Relaxed point defects in Ti4AlN3 (P63/mmc)

Each is one defect in a periodic cell, named by the atoms that it adds and removes. Nearby atoms may have rearranged, and its site needn't be the most stable one. Unless it was free, the lattice is the bulk crystal's, which may come from another functional.

One N vacancy (Al18N53Ti72), relaxed in r2SCAN:
143
Lattice="-8.9396 0 0 4.4698 -7.7419 0 0 0 23.4049" pbc="T T T"
N -2.986 -5.172 0
N 0 -5.161 0.001
N 2.986 -5.172 0
N -4.47 -2.581 -0.001
N -1.484 -2.57 0
N 1.484 -2.57 0
N -5.972 0 0
N -2.967 0 0
Ti -5.972 -3.448 1.244
Ti -2.967 -3.448 1.244
Ti -4.47 -0.846 1.244
Ti -4.47 -5.959 1.277
Ti -1.496 -6.025 1.261
Ti 1.496 -6.025 1.261
Ti 0 -3.433 1.261
Ti -7.395 -0.892 1.277
Ti -1.544 -0.892 1.277
N -2.98 -6.881 2.453
N 0 -6.882 2.466
N 2.98 -6.881 2.453
N -4.47 -4.302 2.462
N -1.49 -4.301 2.466
N 1.49 -4.301 2.466
N -5.961 -1.72 2.462
N -2.979 -1.72 2.462
N 0 -1.721 2.453
Ti -1.491 -7.738 3.62
Ti 1.491 -7.738 3.62
Ti -2.977 -5.165 3.62
Ti 0 -5.161 3.609
Ti 2.977 -5.165 3.62
Ti -4.47 -2.581 3.601
Ti -1.486 -2.581 3.62
Ti 1.486 -2.581 3.62
Ti 0 0 3.585
Al -4.47 -6.028 5.849
Al -5.952 -3.436 5.849
Al -2.988 -3.436 5.849
Al -7.455 -0.857 5.849
Al -4.47 -0.869 5.849
Al -1.485 -0.857 5.849
Al -1.488 -6.02 5.852
Al 1.488 -6.02 5.852
Al 0 -3.444 5.852
Ti -2.98 -5.161 8.088
Ti 0 -5.161 8.093
Ti 2.98 -5.161 8.088
Ti -4.47 -2.581 8.091
Ti -1.49 -2.58 8.088
Ti 1.49 -2.58 8.088
Ti -5.96 0 8.088
Ti -2.98 0 8.088
Ti 0 0 8.09
N -2.98 -6.882 9.238
N 0 -6.882 9.239
N 2.98 -6.882 9.238
N -4.47 -4.302 9.239
N -1.49 -4.301 9.239
N 1.49 -4.301 9.239
N -5.96 -1.72 9.239
N -2.979 -1.72 9.239
N 0 -1.721 9.238
Ti -4.47 -6.021 10.443
Ti -1.49 -6.022 10.443
Ti 1.49 -6.022 10.443
Ti -5.96 -3.441 10.443
Ti -2.979 -3.441 10.443
Ti 0 -3.44 10.443
Ti -7.449 -0.86 10.443
Ti -4.47 -0.86 10.443
Ti -1.49 -0.86 10.443
N -2.98 -5.161 11.702
N 0 -5.161 11.703
N 2.98 -5.161 11.702
N -4.47 -2.581 11.702
N -1.49 -2.581 11.702
N 1.49 -2.581 11.702
N -5.96 0 11.702
N -2.98 0 11.702
N 0 0 11.702
Ti -2.979 -6.881 12.962
Ti 0 -6.882 12.962
Ti 2.979 -6.881 12.962
Ti -4.47 -4.301 12.962
Ti -1.49 -4.301 12.962
Ti 1.49 -4.301 12.962
Ti -5.96 -1.72 12.962
Ti -2.98 -1.72 12.962
Ti 0 -1.721 12.962
N -4.47 -6.021 14.166
N -1.49 -6.022 14.166
N 1.49 -6.022 14.166
N -5.96 -3.441 14.166
N -2.979 -3.441 14.166
N 0 -3.44 14.166
N -7.45 -0.86 14.166
N -4.47 -0.86 14.166
N -1.49 -0.86 14.166
Ti -2.98 -5.161 15.317
Ti 0 -5.161 15.314
Ti 2.98 -5.161 15.317
Ti -4.47 -2.581 15.312
Ti -1.49 -2.58 15.317
Ti 1.49 -2.58 15.317
Ti -5.96 0 15.317
Ti -2.98 0 15.317
Ti 0 0 15.315
Al -2.985 -6.885 17.556
Al 0 -6.873 17.556
Al 2.985 -6.885 17.556
Al -4.47 -4.298 17.553
Al -1.482 -4.306 17.556
Al 1.482 -4.306 17.556
Al -5.957 -1.722 17.553
Al -2.982 -1.722 17.553
Al 0 -1.714 17.556
Ti -5.955 -5.16 19.784
Ti -2.984 -5.16 19.784
Ti 0 -5.161 19.804
Ti -7.447 -2.577 19.784
Ti -4.47 -2.581 19.795
Ti -1.493 -2.577 19.784
Ti -5.961 -0.004 19.784
Ti -2.978 -0.004 19.784
Ti 0 0 19.82
N -1.491 -6.022 20.943
N 1.491 -6.022 20.943
N -5.96 -3.441 20.939
N -2.98 -3.441 20.939
N 0 -3.44 20.943
N -4.47 -0.86 20.939
N -4.47 -6.021 20.952
N -7.449 -0.86 20.952
N -1.49 -0.86 20.952
Ti -2.925 -6.85 22.128
Ti 2.925 -6.85 22.128
Ti -4.47 -4.309 22.144
Ti 0 -1.783 22.128
Ti -5.966 -1.717 22.144
Ti -2.973 -1.717 22.144
Ti 0 -6.896 22.161
Ti -1.502 -4.294 22.161
Ti 1.502 -4.294 22.161
